Relaxed crystal structures

Tm5TaN6 (C2/m), relaxed in r2SCAN:
{"group": "C2/m", "cell": {"a": 5.743, "b": 9.935, "c": 5.74, "beta": 109.47}, "sites": [["Tm", "2a", 0, 0, 0], ["Tm", "4g", 0, 0.3332, 0], ["Tm", "4h", 0, 0.1665, 0.5], ["Ta", "2d", 0, 0.5, 0.5], ["N", "4i", 0.2647, 0, 0.7401], ["N", "8j", 0.2368, 0.3425, 0.7376]]}

Al5TaN6 (C2/m), relaxed in r2SCAN:
{"group": "C2/m", "cell": {"a": 5.09, "b": 8.764, "c": 5.065, "beta": 109.85}, "sites": [["Al", "2a", 0, 0, 0], ["Al", "4g", 0, 0.3321, 0], ["Al", "4h", 0, 0.1661, 0.5], ["Ta", "2d", 0, 0.5, 0.5], ["N", "4i", 0.2369, 0, 0.7654], ["N", "8j", 0.2624, 0.3248, 0.7552]]}
